Relaxed structures from a DFT study of the aqueous cleavage of the Si-O bond of Si(OSiH3)(OH)2-OSiH3 (a cluster model of SiO2) by water (helped by HF); 3 further explicit waters

They can include metastable forms and fragments. Learned potentials proposed many of the starting structures.

The reactants' complex (1 F, 17 H, 8 O and 3 Si atoms, singlet), relaxed in B3LYP-D4 in a continuum of water:
29
pbc="F F F"
O 1.038 0.268 -0.826
Si 0.391 -0.794 0.236
O -0.984 -0.219 0.905
O -0.009 -2.195 -0.471
Si 0.331 -3.783 -0.752
O 1.524 -1.047 1.368
Si 3.12 -1.041 1.783
O 1.537 2.773 0.368
F -0.524 1.252 -2.705
O -1.087 2.478 0.975
O -2.346 1.971 -1.381
O -3.333 -0.4 -0.576
H -2.576 -0.495 0.044
H -1.044 0.761 1.055
H 0.769 -3.94 -2.159
H 1.407 -4.234 0.162
H -0.898 -4.574 -0.517
H 3.234 -1.617 3.142
H 3.894 -1.86 0.82
H 3.634 0.349 1.778
H 1.525 1.923 -0.122
H -1.946 2.282 -0.528
H -0.143 2.745 0.821
H -1.415 3.01 1.716
H 0.483 0.594 -1.58
H -1.372 1.595 -2.113
H -2.835 1.138 -1.132
H -4.124 -0.387 -0.015
H 1.749 3.446 -0.297

The products' complex (1 F, 17 H, 8 O and 3 Si atoms, singlet), relaxed in B3LYP-D4 in a continuum of water:
29
pbc="F F F"
O 0.571 0.771 1.34
Si 0.123 -0.773 0.968
O 1.161 -1.883 1.53
O -1.338 -1.051 1.607
Si -2.611 -2.056 1.902
O -1.634 1.009 -1.567
Si -3.072 1.238 -0.764
O 3.629 -1.655 0.497
F 0.079 2.99 -1.941
O 0.097 -0.831 -0.666
O 1.873 2.184 -0.61
O 2.622 -0.22 -1.656
H 1.704 -0.546 -1.512
H 2.104 -1.832 1.208
H -2.251 -3.002 2.984
H -2.953 -2.81 0.673
H -3.759 -1.223 2.321
H -3.987 2.09 -1.564
H -2.846 1.872 0.557
H -3.653 -0.111 -0.589
H 3.433 -1.132 -0.316
H 4.212 -1.091 1.027
H -1.051 1.791 -1.742
H -0.531 -0.196 -1.104
H 0.628 1.045 2.268
H 0.899 2.64 -1.352
H 1.441 1.765 0.175
H 2.834 -0.402 -2.584
H 2.276 1.417 -1.091

An intermediate (1 F, 17 H, 8 O and 3 Si atoms, singlet), relaxed in B3LYP-D4 in a continuum of water:
29
pbc="F F F"
O 0.488 -0.627 -0.891
Si 0.789 0.319 0.47
O 1.575 1.778 0.318
O -0.045 -0.058 1.852
Si 0.302 -1.022 3.141
O 2.217 -0.529 0.891
Si 3.765 -0.161 1.259
O -0.838 1.274 -0.023
F -2.404 -0.001 -3.627
O -1.055 2.148 -2.52
O -3.064 -0.145 0.363
O -1.865 -1.467 -1.774
H 1.18 -1.291 -1.034
H 1.022 2.553 0.146
H 1.506 -0.551 3.867
H 0.503 -2.431 2.724
H -0.865 -0.952 4.053
H 4.439 -1.408 1.701
H 4.498 0.375 0.082
H 3.856 0.835 2.358
H -0.902 1.599 -0.971
H -1.692 0.791 0.174
H -0.956 -1.202 -1.445
H -0.189 2.237 -2.948
H -1.513 1.44 -3.02
H -3.875 0.316 0.098
H -2.861 -0.756 -0.378
H -2.19 -0.653 -2.879
H -1.826 -2.413 -1.987

An intermediate (1 F, 17 H, 8 O and 3 Si atoms, singlet), relaxed in B3LYP-D4 in a continuum of water:
29
pbc="F F F"
O 0.719 -1.111 -0.553
Si -0.565 -0.017 -0.32
O -0.715 0.875 1.084
O -1.592 0.231 -1.61
Si -3.158 -0.08 -1.998
O 0.517 1.307 -1.034
Si 0.171 2.208 -2.382
O 1.685 -1.991 1.683
F 2.521 1.751 0.191
O -1.527 -1.268 0.43
O 2.842 0.18 2.38
O -0.612 -2.173 2.776
H -0.766 -1.525 3.481
H -0.3 1.747 1.043
H -4.078 0.449 -0.961
H -3.434 0.597 -3.287
H -3.391 -1.537 -2.155
H -1.083 2.985 -2.234
H 0.111 1.385 -3.613
H 1.297 3.168 -2.52
H 1.346 -1.734 0.756
H 3.794 0.091 2.544
H -1.061 -1.8 1.963
H -1.593 -2.081 -0.09
H 1.453 -0.75 -1.075
H 2.761 0.772 1.597
H 1.65 1.565 -0.355
H 0.823 -2.092 2.245
H 2.184 -1.151 2.015

An intermediate (1 F, 17 H, 8 O and 3 Si atoms, singlet), relaxed in B3LYP-D4 in a continuum of water:
29
pbc="F F F"
O 0.271 -2.678 1.056
Si -0.109 -1.155 0.361
O 1.403 -0.453 0.548
O -0.518 -1.691 -1.158
Si -0.867 -3.115 -1.91
O -0.603 0.57 -0.388
Si -1.114 0.796 -1.978
O -0.496 2.65 1.044
F 2.056 3.513 0.507
O 2.642 1.528 -0.718
O -1.302 -0.847 1.492
O -0.998 1.247 3.311
H 0.992 -3.179 0.65
H 2.043 -1.008 1.017
H -2.028 -3.776 -1.266
H 0.302 -4.028 -1.872
H -1.196 -2.791 -3.317
H -0.06 0.414 -2.939
H -1.349 2.257 -2.068
H -2.379 0.083 -2.244
H -0.59 2.288 1.961
H 0.406 3.027 0.977
H 2.313 2.677 -0.037
H 2.143 0.769 -0.302
H 2.347 1.574 -1.641
H -1.429 -1.595 2.097
H -0.54 1.42 0.211
H -0.238 1.044 3.878
H -1.101 0.459 2.729

An intermediate (1 F, 17 H, 8 O and 3 Si atoms, singlet), relaxed in B3LYP-D4 in a continuum of water:
29
pbc="F F F"
O -0.77 -0.006 1.269
Si 0.542 0.045 0.244
O 0.489 0.943 -1.158
O -0.352 -1.386 -0.731
Si 0.209 -2.975 -0.838
O 1.752 -1.059 0.431
Si 3.048 -1.382 1.397
O -2.596 -0.798 -1.746
F 0.085 3.359 1.759
O 1.301 1.341 1.147
O -1.213 3.188 -0.798
O -3.026 1.207 -0.008
H -2.387 0.76 0.585
H 0.196 0.481 -1.957
H 1.466 -3.032 -1.609
H 0.373 -3.555 0.51
H -0.862 -3.691 -1.569
H 2.633 -1.413 2.82
H 3.569 -2.709 0.997
H 4.099 -0.353 1.211
H -1.275 -1.165 -1.16
H -2.493 -0.482 -2.657
H 0.595 2.519 1.52
H 2.142 1.657 0.783
H -0.688 0.547 2.06
H -0.576 2.483 -1.044
H -0.889 3.484 0.073
H -2.513 1.989 -0.324
H -2.861 0 -1.209
